Relaxed structures from a DFT study of the fcc Cu(111) / 3 C atoms per nm² / fcc Cu(111) junction

They can include metastable forms and reference structures, such as a clean host or a free molecule. Learned potentials proposed many of the starting structures, and made any amorphous part.

The stack (C2Cu119), relaxed in r2SCAN under constraints:
121
Lattice="8.7585 0 0 -4.3793 7.5851 0 0 0 32" pbc="T T F"
Cu 2.92 0 6.5
Cu 7.299 0 6.5
Cu 0.73 1.264 6.5
Cu 5.109 1.264 6.5
Cu -1.46 2.528 6.5
Cu 2.92 2.528 6.5
Cu 0.73 3.793 6.5
Cu 5.109 3.793 6.5
Cu -1.46 5.057 6.5
Cu 2.92 5.057 6.5
Cu -3.649 6.321 6.5
Cu 0.73 6.321 6.5
Cu 1.46 0 8.564
Cu 5.839 0 8.564
Cu -0.73 1.264 8.564
Cu 3.649 1.264 8.564
Cu 1.46 2.528 8.564
Cu 5.839 2.528 8.564
Cu -0.73 3.793 8.564
Cu 3.649 3.793 8.564
Cu -2.92 5.057 8.564
Cu 1.46 5.057 8.564
Cu -0.73 6.321 8.564
Cu 3.649 6.321 8.564
Cu 0.005 0.002 10.62
Cu 2.201 1.267 10.617
Cu 6.578 1.266 10.628
Cu 0.009 2.529 10.621
Cu 4.397 2.529 10.61
Cu -2.181 3.792 10.628
Cu 2.201 3.79 10.617
Cu 0.005 5.056 10.62
Cu 4.386 5.059 10.619
Cu -2.185 6.326 10.61
Cu 2.194 6.317 10.61
Cu 0.007 7.584 10.619
Cu 2.93 0.006 12.689
Cu 0.75 1.253 12.666
Cu 5.12 1.261 12.686
Cu -1.435 2.529 12.683
Cu 2.958 2.53 12.664
Cu 0.75 3.806 12.667
Cu 5.12 3.798 12.686
Cu -1.452 5.084 12.669
Cu 2.93 5.053 12.689
Cu -3.639 6.322 12.69
Cu 0.74 6.322 12.691
Cu 2.927 7.56 12.669
C -0.617 2.528 14.53
Cu 4.391 0.021 14.763
Cu 2.192 1.252 14.754
Cu 6.595 1.257 14.773
Cu 4.393 2.53 14.763
Cu -2.163 3.803 14.773
Cu 2.192 3.808 14.754
Cu 4.391 5.04 14.763
Cu 0.01 5.089 14.765
Cu -2.178 6.321 14.763
Cu 2.201 6.324 14.763
Cu 4.39 7.557 14.765
C 0.653 2.53 14.957
Cu 5.844 0.009 16.837
Cu 3.654 1.264 16.841
Cu 1.44 2.531 16.832
Cu 3.653 3.798 16.841
Cu -2.914 5.053 16.836
Cu -0.724 6.326 16.837
Cu 3.655 6.322 16.837
Cu 8.019 1.252 16.865
Cu 5.818 2.531 16.865
Cu -0.74 3.812 16.866
Cu 1.468 5.086 16.858
Cu -2.911 7.562 16.858
Cu 0.004 0.004 18.91
Cu 4.381 0.001 18.91
Cu 2.189 1.271 18.898
Cu 6.566 1.271 18.914
Cu -0.001 2.532 18.906
Cu 4.369 2.532 18.92
Cu 2.189 3.792 18.898
Cu 6.565 3.792 18.914
Cu 0.004 5.059 18.911
Cu 4.381 5.062 18.909
Cu -2.186 6.319 18.922
Cu 2.193 6.329 18.922
Cu 2.924 0.009 20.97
Cu 7.307 0.006 20.975
Cu 0.736 1.269 20.972
Cu 5.117 1.268 20.972
Cu -1.451 2.532 20.976
Cu 2.92 2.532 20.974
Cu 0.736 3.795 20.972
Cu 5.117 3.796 20.972
Cu -1.452 5.058 20.975
Cu 2.924 5.055 20.97
Cu -3.646 6.326 20.975
Cu 0.733 6.323 20.975
Cu 1.471 0.004 23.029
Cu 5.85 0.004 23.029
Cu -0.719 1.268 23.029
Cu 3.661 1.268 23.029
Cu 1.471 2.532 23.029
Cu 5.85 2.532 23.029
Cu -0.719 3.797 23.029
Cu 3.661 3.797 23.029
Cu -2.908 5.061 23.029
Cu 1.471 5.061 23.029
Cu -0.719 6.325 23.029
Cu 3.661 6.325 23.029
Cu 0.011 0.004 25.093
Cu 4.391 0.004 25.093
Cu 2.201 1.268 25.093
Cu 6.58 1.268 25.093
Cu 0.011 2.532 25.093
Cu 4.391 2.532 25.093
Cu -2.178 3.797 25.093
Cu 2.201 3.797 25.093
Cu 0.011 5.061 25.093
Cu 4.391 5.061 25.093
Cu -2.178 6.325 25.093
Cu 2.201 6.325 25.093

The stack (C2Cu119), relaxed in r2SCAN under constraints:
121
Lattice="8.7585 0 0 -4.3793 7.5851 0 0 0 32" pbc="T T F"
Cu 2.92 0 6.5
Cu 7.299 0 6.5
Cu 0.73 1.264 6.5
Cu 5.109 1.264 6.5
Cu -1.46 2.528 6.5
Cu 2.92 2.528 6.5
Cu 0.73 3.793 6.5
Cu 5.109 3.793 6.5
Cu -1.46 5.057 6.5
Cu 2.92 5.057 6.5
Cu -3.649 6.321 6.5
Cu 0.73 6.321 6.5
Cu 1.46 0 8.564
Cu 5.839 0 8.564
Cu -0.73 1.264 8.564
Cu 3.649 1.264 8.564
Cu 1.46 2.528 8.564
Cu 5.839 2.528 8.564
Cu -0.73 3.793 8.564
Cu 3.649 3.793 8.564
Cu -2.92 5.057 8.564
Cu 1.46 5.057 8.564
Cu -0.73 6.321 8.564
Cu 3.649 6.321 8.564
Cu 0.006 0.002 10.622
Cu 4.385 0 10.619
Cu 2.193 1.265 10.617
Cu 6.58 1.265 10.623
Cu 0.006 2.528 10.622
Cu 4.385 2.53 10.619
Cu -2.181 3.787 10.625
Cu 2.195 3.793 10.619
Cu 0.01 5.057 10.618
Cu 4.389 5.058 10.617
Cu -2.184 6.322 10.619
Cu 2.199 6.328 10.625
Cu 2.939 0.004 12.675
Cu 7.318 0.009 12.703
Cu 0.745 1.266 12.688
Cu 5.13 1.266 12.672
Cu -1.441 2.522 12.703
Cu 2.939 2.527 12.675
Cu 0.74 3.797 12.678
Cu 5.123 3.795 12.685
Cu -1.448 5.061 12.673
Cu 2.931 5.055 12.673
Cu -3.639 6.32 12.678
Cu 0.743 6.321 12.685
Cu 5.85 0.004 14.746
Cu 3.673 1.266 14.733
Cu 5.85 2.529 14.746
Cu 1.487 2.55 14.72
Cu -0.719 3.82 14.737
Cu 3.66 6.298 14.737
Cu -2.892 7.567 14.719
Cu -0.669 1.266 14.798
Cu 3.657 3.787 14.755
Cu -2.91 5.055 14.754
Cu 1.469 5.063 14.754
Cu -0.722 6.331 14.755
C 0.078 1.268 16.704
Cu 2.891 0.015 16.822
Cu 5.103 1.267 16.826
Cu 2.892 2.52 16.822
Cu -1.465 2.559 16.827
Cu 0.72 3.819 16.826
Cu 5.103 3.781 16.829
Cu 2.915 5.046 16.833
Cu -1.465 5.074 16.833
Cu 0.724 6.339 16.829
Cu 5.099 6.3 16.826
Cu 2.914 7.561 16.827
C 1.32 1.268 17.245
Cu 1.495 0.004 18.912
Cu 5.868 -0.001 18.905
Cu -0.705 1.268 18.889
Cu 3.729 1.268 18.95
Cu 1.495 2.532 18.912
Cu 5.868 2.537 18.905
Cu -0.718 3.819 18.922
Cu 3.68 3.794 18.912
Cu -2.899 5.069 18.908
Cu 1.481 5.053 18.908
Cu -0.699 6.328 18.912
Cu 3.662 6.302 18.922
Cu 2.946 0.006 20.98
Cu 7.328 0.006 20.963
Cu 0.752 1.269 20.972
Cu 5.143 1.269 20.991
Cu -1.431 2.532 20.963
Cu 2.947 2.532 20.98
Cu 0.754 3.793 20.967
Cu 5.135 3.798 20.977
Cu -1.438 5.066 20.984
Cu 2.941 5.057 20.984
Cu -3.625 6.33 20.967
Cu 0.756 6.325 20.977
Cu 0.017 0.005 23.031
Cu 4.396 0.005 23.031
Cu 2.207 1.27 23.031
Cu 6.586 1.27 23.031
Cu 0.017 2.534 23.031
Cu 4.396 2.534 23.031
Cu -2.172 3.798 23.031
Cu 2.207 3.798 23.031
Cu 0.017 5.062 23.031
Cu 4.396 5.062 23.031
Cu -2.172 6.326 23.031
Cu 2.207 6.326 23.031
Cu 1.477 0.005 25.095
Cu 5.856 0.005 25.095
Cu -0.713 1.27 25.095
Cu 3.667 1.27 25.095
Cu 1.477 2.534 25.095
Cu 5.856 2.534 25.095
Cu -0.713 3.798 25.095
Cu 3.667 3.798 25.095
Cu -2.902 5.062 25.095
Cu 1.477 5.062 25.095
Cu -0.713 6.326 25.095
Cu 3.667 6.326 25.095

The stack (C2Cu118), relaxed in r2SCAN under constraints:
120
Lattice="8.7585 0 0 -4.3793 7.5851 0 0 0 32" pbc="T T F"
Cu 2.92 0 6.5
Cu 7.299 0 6.5
Cu 0.73 1.264 6.5
Cu 5.109 1.264 6.5
Cu -1.46 2.528 6.5
Cu 2.92 2.528 6.5
Cu 0.73 3.793 6.5
Cu 5.109 3.793 6.5
Cu -1.46 5.057 6.5
Cu 2.92 5.057 6.5
Cu -3.649 6.321 6.5
Cu 0.73 6.321 6.5
Cu 1.46 0 8.564
Cu 5.839 0 8.564
Cu -0.73 1.264 8.564
Cu 3.649 1.264 8.564
Cu 1.46 2.528 8.564
Cu 5.839 2.528 8.564
Cu -0.73 3.793 8.564
Cu 3.649 3.793 8.564
Cu -2.92 5.057 8.564
Cu 1.46 5.057 8.564
Cu -0.73 6.321 8.564
Cu 3.649 6.321 8.564
Cu 2.192 1.264 10.618
Cu 6.574 1.262 10.628
Cu 0.007 2.528 10.627
Cu 4.386 2.527 10.621
Cu -2.182 3.791 10.612
Cu 2.194 3.793 10.616
Cu 0.007 5.058 10.619
Cu 4.387 5.058 10.621
Cu -2.188 6.32 10.628
Cu 2.194 6.323 10.621
Cu -4.376 7.584 10.628
Cu 0.004 7.583 10.622
Cu 2.922 0.002 12.682
Cu 0.742 1.264 12.689
Cu 5.116 1.26 12.691
Cu -1.449 2.534 12.68
Cu 2.927 2.525 12.673
Cu 0.748 3.8 12.691
Cu 5.132 3.791 12.674
Cu -1.45 5.054 12.677
Cu 2.934 5.055 12.674
Cu -3.646 6.322 12.709
Cu 0.737 6.32 12.693
Cu 2.931 7.584 12.703
Cu -0.707 1.287 14.744
Cu 1.472 2.526 14.749
Cu 3.692 3.748 14.699
Cu -0.711 3.806 14.75
Cu -0.758 6.329 14.734
Cu 1.432 0.006 14.777
Cu 5.841 0.009 14.752
Cu 3.645 1.252 14.759
Cu 5.865 2.518 14.759
Cu -2.916 5.06 14.751
Cu 1.482 5.069 14.756
Cu 3.654 6.338 14.781
C 2.491 5.873 16.412
Cu 4.382 0.013 16.823
Cu 2.17 1.27 16.813
Cu 6.59 1.252 16.821
Cu -0.003 2.525 16.808
Cu 4.381 2.547 16.81
Cu -2.194 3.808 16.811
Cu 2.19 3.819 16.797
Cu -0.005 5.072 16.808
Cu 4.365 5.105 16.803
Cu -2.211 6.346 16.814
C 1.914 6.824 17.198
Cu 7.292 0.013 18.841
Cu 0.699 1.26 18.846
Cu 2.902 0.036 18.873
Cu 5.072 1.345 18.919
Cu 2.889 2.557 18.861
Cu 7.285 2.551 18.87
Cu 0.706 3.789 18.884
Cu 5.096 3.843 18.864
Cu -1.456 5.09 18.87
Cu 2.912 5.077 18.875
Cu -3.637 6.351 18.88
Cu 0.733 6.354 18.862
Cu 1.451 0.032 20.932
Cu 5.829 0.034 20.941
Cu -0.741 1.289 20.914
Cu 3.636 1.295 20.942
Cu 1.448 2.552 20.936
Cu 5.834 2.569 20.941
Cu -0.742 3.825 20.938
Cu 3.636 3.823 20.93
Cu -2.922 5.086 20.938
Cu 1.449 5.086 20.927
Cu -0.73 6.355 20.926
Cu 3.64 6.354 20.921
Cu -0.001 0.032 22.989
Cu 4.379 0.032 22.989
Cu 2.189 1.296 22.989
Cu 6.568 1.296 22.989
Cu -0.001 2.56 22.989
Cu 4.379 2.56 22.989
Cu -2.19 3.824 22.989
Cu 2.189 3.824 22.989
Cu -0.001 5.088 22.989
Cu 4.379 5.088 22.989
Cu -2.19 6.352 22.989
Cu 2.189 6.352 22.989
Cu 2.919 0.032 25.054
Cu 7.298 0.032 25.054
Cu 0.729 1.296 25.054
Cu 5.108 1.296 25.054
Cu -1.46 2.56 25.054
Cu 2.919 2.56 25.054
Cu 0.729 3.824 25.054
Cu 5.108 3.824 25.054
Cu -1.46 5.088 25.054
Cu 2.919 5.088 25.054
Cu -3.65 6.352 25.054
Cu 0.729 6.352 25.054

The stack (C2Cu118), relaxed in r2SCAN under constraints:
120
Lattice="8.7585 0 0 -4.3793 7.5851 0 0 0 32" pbc="T T F"
Cu 2.92 0 6.5
Cu 7.299 0 6.5
Cu 0.73 1.264 6.5
Cu 5.109 1.264 6.5
Cu -1.46 2.528 6.5
Cu 2.92 2.528 6.5
Cu 0.73 3.793 6.5
Cu 5.109 3.793 6.5
Cu -1.46 5.057 6.5
Cu 2.92 5.057 6.5
Cu -3.649 6.321 6.5
Cu 0.73 6.321 6.5
Cu 1.46 0 8.564
Cu 5.839 0 8.564
Cu -0.73 1.264 8.564
Cu 3.649 1.264 8.564
Cu 1.46 2.528 8.564
Cu 5.839 2.528 8.564
Cu -0.73 3.793 8.564
Cu 3.649 3.793 8.564
Cu -2.92 5.057 8.564
Cu 1.46 5.057 8.564
Cu -0.73 6.321 8.564
Cu 3.649 6.321 8.564
Cu 0.007 -0.001 10.63
Cu 4.384 -0.001 10.617
Cu 2.197 1.265 10.619
Cu 6.576 1.26 10.624
Cu 0.01 2.526 10.623
Cu 4.389 2.526 10.62
Cu -2.183 3.79 10.611
Cu 2.199 3.797 10.62
Cu 0.006 5.058 10.617
Cu 4.386 5.061 10.627
Cu -2.19 6.321 10.632
Cu 2.197 6.322 10.621
Cu 2.928 0 12.682
Cu 0.755 1.266 12.69
Cu 5.122 1.259 12.69
Cu -1.447 2.53 12.672
Cu 2.936 2.531 12.676
Cu 0.746 3.791 12.678
Cu 5.129 3.792 12.672
Cu -1.452 5.049 12.677
Cu 2.936 5.064 12.698
Cu -3.646 6.326 12.723
Cu 0.737 6.322 12.678
Cu 2.94 7.581 12.698
Cu -0.686 1.288 14.726
Cu 3.658 1.256 14.747
Cu 5.859 2.531 14.737
Cu -0.714 3.786 14.747
Cu 3.68 3.779 14.73
Cu 1.451 5.043 14.723
Cu -0.747 6.312 14.73
Cu 1.482 7.578 14.73
Cu 1.457 0.008 14.783
Cu 1.489 2.533 14.759
Cu -2.913 5.062 14.754
Cu 3.664 6.342 14.823
C 2.025 6.877 16.513
Cu 2.221 1.244 16.813
Cu 6.643 1.257 16.801
Cu 0.048 2.495 16.809
Cu 4.407 2.504 16.811
Cu -2.164 3.763 16.813
Cu 2.213 3.813 16.808
Cu 0.002 5.023 16.811
Cu 4.458 5.055 16.823
Cu -2.161 6.321 16.815
Cu 0.063 7.535 16.814
C 2.671 5.856 17.073
Cu 0.763 1.204 18.844
Cu 2.97 7.532 18.819
Cu 5.142 1.241 18.892
Cu -1.42 2.471 18.869
Cu 2.947 2.491 18.875
Cu 0.746 3.731 18.888
Cu 5.155 3.752 18.886
Cu -1.427 5.02 18.874
Cu 2.951 5.034 18.88
Cu -3.578 6.294 18.896
Cu 0.74 6.272 18.905
Cu -1.414 7.555 18.863
Cu -0.688 1.215 20.91
Cu 3.694 1.225 20.942
Cu 1.499 2.484 20.937
Cu 5.884 2.491 20.945
Cu -0.695 3.751 20.939
Cu 3.687 3.755 20.928
Cu -2.875 5.014 20.944
Cu 1.502 5.012 20.938
Cu -0.691 6.284 20.943
Cu 3.693 6.286 20.927
Cu 1.509 7.544 20.928
Cu -2.871 7.552 20.931
Cu 2.242 1.224 22.992
Cu 6.621 1.224 22.992
Cu 0.052 2.488 22.992
Cu 4.431 2.488 22.992
Cu -2.138 3.752 22.992
Cu 2.242 3.752 22.992
Cu 0.052 5.016 22.992
Cu 4.431 5.016 22.992
Cu -2.138 6.281 22.992
Cu 2.242 6.281 22.992
Cu -4.327 7.545 22.992
Cu 0.052 7.545 22.992
Cu 0.782 1.224 25.056
Cu 5.161 1.224 25.056
Cu -1.408 2.488 25.056
Cu 2.972 2.488 25.056
Cu 0.782 3.752 25.056
Cu 5.161 3.752 25.056
Cu -1.408 5.016 25.056
Cu 2.972 5.016 25.056
Cu -3.597 6.281 25.056
Cu 0.782 6.281 25.056
Cu -1.408 7.545 25.056
Cu 2.972 7.545 25.056

The stack (C2Cu118), relaxed in r2SCAN under constraints:
120
Lattice="8.7585 0 0 -4.3793 7.5851 0 0 0 32" pbc="T T F"
Cu 2.92 0 6.5
Cu 7.299 0 6.5
Cu 0.73 1.264 6.5
Cu 5.109 1.264 6.5
Cu -1.46 2.528 6.5
Cu 2.92 2.528 6.5
Cu 0.73 3.793 6.5
Cu 5.109 3.793 6.5
Cu -1.46 5.057 6.5
Cu 2.92 5.057 6.5
Cu -3.649 6.321 6.5
Cu 0.73 6.321 6.5
Cu 1.46 0 8.564
Cu 5.839 0 8.564
Cu -0.73 1.264 8.564
Cu 3.649 1.264 8.564
Cu 1.46 2.528 8.564
Cu 5.839 2.528 8.564
Cu -0.73 3.793 8.564
Cu 3.649 3.793 8.564
Cu -2.92 5.057 8.564
Cu 1.46 5.057 8.564
Cu -0.73 6.321 8.564
Cu 3.649 6.321 8.564
Cu 4.385 0.002 10.624
Cu 8.757 -0.001 10.639
Cu 2.195 1.267 10.613
Cu 6.581 1.264 10.612
Cu 0.02 2.531 10.61
Cu 4.394 2.523 10.625
Cu -2.184 3.795 10.61
Cu 2.2 3.788 10.613
Cu 0.005 5.06 10.62
Cu 4.388 5.058 10.62
Cu -2.191 6.319 10.615
Cu 2.199 6.323 10.631
Cu -1.414 2.572 12.631
Cu 0.737 1.261 12.681
Cu 5.137 1.251 12.688
Cu 2.945 2.516 12.679
Cu 0.76 3.804 12.686
Cu 5.124 3.798 12.676
Cu 2.945 5.036 12.67
Cu -1.458 5.068 12.686
Cu 0.736 6.309 12.673
Cu 5.084 6.319 12.703
Cu -1.481 7.577 12.663
Cu 2.921 7.566 12.718
C 6.149 0.466 14.367
Cu 8.023 1.218 14.734
Cu 3.649 1.253 14.736
Cu 1.461 2.519 14.734
Cu 5.845 2.511 14.72
Cu -0.723 3.78 14.734
Cu 3.65 3.802 14.731
Cu 1.486 5.079 14.741
Cu 5.827 5.055 14.734
Cu -0.721 6.311 14.75
Cu -2.935 7.562 14.735
C 1.185 7.091 15.137
Cu 2.193 1.234 16.793
Cu 6.567 1.242 16.802
Cu -0.008 2.485 16.789
Cu 4.361 2.534 16.809
Cu 2.185 3.776 16.795
Cu 6.549 3.766 16.787
Cu -0.029 4.979 16.845
Cu 4.359 5.056 16.773
Cu -2.203 6.289 16.801
Cu 2.19 6.31 16.77
Cu -4.36 7.557 16.805
Cu 0.002 7.556 16.793
Cu 3.645 1.234 18.85
Cu 3.634 6.296 18.84
Cu 8.02 1.231 18.858
Cu 1.452 2.502 18.861
Cu 5.828 2.499 18.858
Cu -0.744 3.755 18.88
Cu 3.637 3.774 18.872
Cu 1.453 5.032 18.863
Cu 5.826 5.028 18.862
Cu -0.739 6.294 18.865
Cu -2.921 7.557 18.875
Cu 1.452 7.558 18.862
Cu 0.71 1.237 20.922
Cu 5.092 1.234 20.925
Cu 2.904 2.498 20.921
Cu 7.281 2.494 20.926
Cu 0.716 3.766 20.926
Cu 5.095 3.762 20.923
Cu -1.478 5.03 20.927
Cu 2.903 5.032 20.925
Cu 0.714 6.293 20.924
Cu 5.087 6.292 20.919
Cu -1.473 7.558 20.927
Cu 2.904 7.555 20.923
Cu 2.167 1.235 22.98
Cu 6.546 1.235 22.98
Cu -0.023 2.499 22.98
Cu 4.356 2.499 22.98
Cu 2.167 3.763 22.98
Cu 6.546 3.763 22.98
Cu -0.023 5.028 22.98
Cu 4.356 5.028 22.98
Cu -2.213 6.292 22.98
Cu 2.167 6.292 22.98
Cu -0.023 7.556 22.98
Cu 4.356 7.556 22.98
Cu 3.626 1.235 25.044
Cu 8.006 1.235 25.044
Cu 1.437 2.499 25.044
Cu 5.816 2.499 25.044
Cu -0.753 3.763 25.044
Cu 3.626 3.763 25.044
Cu 1.437 5.028 25.044
Cu 5.816 5.028 25.044
Cu -0.753 6.292 25.044
Cu 3.626 6.292 25.044
Cu -2.942 7.556 25.044
Cu 1.437 7.556 25.044

The stack (C2Cu120), relaxed in r2SCAN under constraints:
122
Lattice="8.7585 0 0 -4.3793 7.5851 0 0 0 32" pbc="T T F"
Cu 2.92 0 6.5
Cu 7.299 0 6.5
Cu 0.73 1.264 6.5
Cu 5.109 1.264 6.5
Cu -1.46 2.528 6.5
Cu 2.92 2.528 6.5
Cu 0.73 3.793 6.5
Cu 5.109 3.793 6.5
Cu -1.46 5.057 6.5
Cu 2.92 5.057 6.5
Cu -3.649 6.321 6.5
Cu 0.73 6.321 6.5
Cu 1.46 0 8.564
Cu 5.839 0 8.564
Cu -0.73 1.264 8.564
Cu 3.649 1.264 8.564
Cu 1.46 2.528 8.564
Cu 5.839 2.528 8.564
Cu -0.73 3.793 8.564
Cu 3.649 3.793 8.564
Cu -2.92 5.057 8.564
Cu 1.46 5.057 8.564
Cu -0.73 6.321 8.564
Cu 3.649 6.321 8.564
Cu 0.008 0 10.63
Cu 2.191 1.276 10.614
Cu 6.57 1.253 10.614
Cu 0.006 2.533 10.623
Cu 4.388 2.53 10.63
Cu -2.176 3.793 10.624
Cu 2.195 3.798 10.623
Cu 0.008 5.057 10.6
Cu 4.401 5.057 10.614
Cu -2.176 6.322 10.624
Cu 2.195 6.316 10.623
Cu 0.006 7.582 10.623
Cu 2.895 0.065 12.655
Cu 5.096 1.244 12.694
Cu 0.717 1.286 12.694
Cu 7.274 2.465 12.655
Cu 2.929 2.561 12.694
Cu 0.752 3.781 12.697
Cu 5.151 3.781 12.694
Cu -1.463 5.058 12.699
Cu 3.009 5.058 12.655
Cu -3.607 6.334 12.694
Cu 0.752 6.335 12.697
Cu 2.929 7.555 12.694
C 0.017 5.058 14.09
Cu 5.852 0.005 14.791
Cu 1.396 0.098 14.792
Cu 7.994 1.158 14.79
Cu 3.615 1.374 14.79
Cu 5.775 2.434 14.792
Cu 1.473 2.527 14.791
Cu -0.92 3.462 14.793
Cu 3.78 3.776 14.792
Cu -2.915 5.058 14.792
Cu 1.865 5.058 14.79
Cu 3.78 6.341 14.792
Cu -0.92 6.655 14.793
C 0.015 5.059 15.496
Cu 2.891 0.067 16.93
Cu 5.092 1.246 16.89
Cu 0.713 1.287 16.89
Cu 7.271 2.466 16.93
Cu 2.927 2.564 16.887
Cu 0.749 3.782 16.888
Cu 5.152 3.783 16.889
Cu -1.465 5.059 16.888
Cu 3.005 5.059 16.928
Cu -3.607 6.335 16.889
Cu 0.748 6.336 16.888
Cu 2.927 7.554 16.887
Cu 0.01 0.003 18.952
Cu 2.192 1.281 18.97
Cu 6.571 1.253 18.97
Cu 0.007 2.537 18.963
Cu 4.389 2.531 18.952
Cu -2.175 3.796 18.965
Cu 2.197 3.8 18.962
Cu 0.01 5.059 18.992
Cu 4.404 5.06 18.972
Cu -2.175 6.323 18.965
Cu 2.197 6.318 18.962
Cu 0.007 7.582 18.963
Cu 1.462 0.003 21.024
Cu 5.842 0.001 21.031
Cu -0.725 1.266 21.023
Cu 3.654 1.269 21.023
Cu 1.462 2.534 21.031
Cu 5.841 2.532 21.024
Cu -0.728 3.793 21.037
Cu 3.653 3.795 21.023
Cu -2.915 5.06 21.032
Cu 1.466 5.06 21.036
Cu -0.728 6.327 21.037
Cu 3.653 6.325 21.023
Cu 2.917 0.004 23.084
Cu 7.296 0.004 23.084
Cu 0.727 1.268 23.084
Cu 5.107 1.268 23.084
Cu -1.462 2.532 23.084
Cu 2.917 2.532 23.084
Cu 0.727 3.796 23.084
Cu 5.107 3.796 23.084
Cu -1.462 5.06 23.084
Cu 2.917 5.06 23.084
Cu -3.652 6.325 23.084
Cu 0.727 6.325 23.084
Cu -0.003 0.004 25.149
Cu 4.377 0.004 25.149
Cu 2.187 1.268 25.149
Cu 6.566 1.268 25.149
Cu -0.003 2.532 25.149
Cu 4.377 2.532 25.149
Cu -2.192 3.796 25.149
Cu 2.187 3.796 25.149
Cu -0.003 5.06 25.149
Cu 4.377 5.06 25.149
Cu -2.192 6.325 25.149
Cu 2.187 6.325 25.149

The stack (C2Cu117), relaxed in r2SCAN under constraints:
119
Lattice="8.7585 0 0 -4.3793 7.5851 0 0 0 32" pbc="T T F"
Cu 2.92 0 6.5
Cu 7.299 0 6.5
Cu 0.73 1.264 6.5
Cu 5.109 1.264 6.5
Cu -1.46 2.528 6.5
Cu 2.92 2.528 6.5
Cu 0.73 3.793 6.5
Cu 5.109 3.793 6.5
Cu -1.46 5.057 6.5
Cu 2.92 5.057 6.5
Cu -3.649 6.321 6.5
Cu 0.73 6.321 6.5
Cu 1.46 0 8.564
Cu 5.839 0 8.564
Cu -0.73 1.264 8.564
Cu 3.649 1.264 8.564
Cu 1.46 2.528 8.564
Cu 5.839 2.528 8.564
Cu -0.73 3.793 8.564
Cu 3.649 3.793 8.564
Cu -2.92 5.057 8.564
Cu 1.46 5.057 8.564
Cu -0.73 6.321 8.564
Cu 3.649 6.321 8.564
Cu 0.006 0 10.615
Cu 4.388 0.002 10.619
Cu 2.194 1.265 10.62
Cu 6.574 1.264 10.626
Cu 0.005 2.526 10.628
Cu 4.386 2.529 10.634
Cu -2.185 3.789 10.618
Cu 2.196 3.792 10.615
Cu 0.011 5.056 10.62
Cu 4.386 5.054 10.621
Cu -2.183 6.323 10.62
Cu 2.195 6.321 10.625
Cu 2.935 0.011 12.677
Cu 0.744 1.249 12.697
Cu 5.125 1.267 12.694
Cu -1.449 2.528 12.69
Cu 2.927 2.535 12.682
Cu 0.75 3.787 12.681
Cu 5.131 3.801 12.704
Cu -1.445 5.052 12.666
Cu 2.928 5.052 12.682
Cu -3.64 6.321 12.68
Cu 0.743 6.326 12.692
Cu 2.934 7.584 12.68
Cu 3.68 1.292 14.748
Cu -0.71 3.772 14.731
Cu -0.685 6.343 14.723
Cu 3.628 6.318 14.738
Cu 5.834 0.015 14.769
Cu -0.73 1.264 14.752
Cu 1.473 2.508 14.757
Cu 5.859 2.546 14.78
Cu 3.665 3.799 14.754
Cu -2.897 5.039 14.776
Cu 1.448 5.056 14.757
Cu -2.904 7.567 14.786
C -2.043 6.257 16.138
Cu 8.686 0.042 16.804
Cu 2.202 1.246 16.812
Cu 6.521 1.29 16.806
Cu 4.38 2.53 16.805
Cu -0.024 2.556 16.802
Cu 2.17 3.805 16.805
Cu -0.086 5.107 16.8
Cu 4.399 5.056 16.798
Cu 2.157 6.327 16.807
C -2.07 6.254 17.463
Cu 5.103 1.244 18.833
Cu 7.28 2.533 18.838
Cu 0.723 3.812 18.848
Cu -3.625 6.321 18.816
Cu -1.433 7.581 18.835
Cu 7.299 0.004 18.855
Cu 0.718 1.291 18.868
Cu 2.92 2.516 18.854
Cu 5.099 3.757 18.861
Cu -1.462 5.016 18.874
Cu 2.943 5.059 18.851
Cu 0.757 6.32 18.873
Cu 3.658 1.249 20.906
Cu -0.719 1.259 20.925
Cu 1.472 2.53 20.921
Cu 5.85 2.52 20.915
Cu -0.724 3.785 20.912
Cu 3.654 3.787 20.924
Cu 1.481 5.049 20.923
Cu 5.843 5.046 20.925
Cu -0.713 6.316 20.934
Cu 3.676 6.321 20.907
Cu -2.911 7.583 20.924
Cu 1.473 7.581 20.917
Cu 2.211 1.259 22.976
Cu 6.59 1.259 22.976
Cu 0.022 2.523 22.976
Cu 4.401 2.523 22.976
Cu -2.168 3.787 22.976
Cu 2.211 3.787 22.976
Cu 0.022 5.051 22.976
Cu 4.401 5.051 22.976
Cu -2.168 6.315 22.976
Cu 2.211 6.315 22.976
Cu -4.358 7.58 22.976
Cu 0.022 7.58 22.976
Cu 0.751 1.259 25.04
Cu 5.131 1.259 25.04
Cu -1.438 2.523 25.04
Cu 2.941 2.523 25.04
Cu 0.751 3.787 25.04
Cu 5.131 3.787 25.04
Cu -1.438 5.051 25.04
Cu 2.941 5.051 25.04
Cu -3.628 6.315 25.04
Cu 0.751 6.315 25.04
Cu -1.438 7.58 25.04
Cu 2.941 7.58 25.04
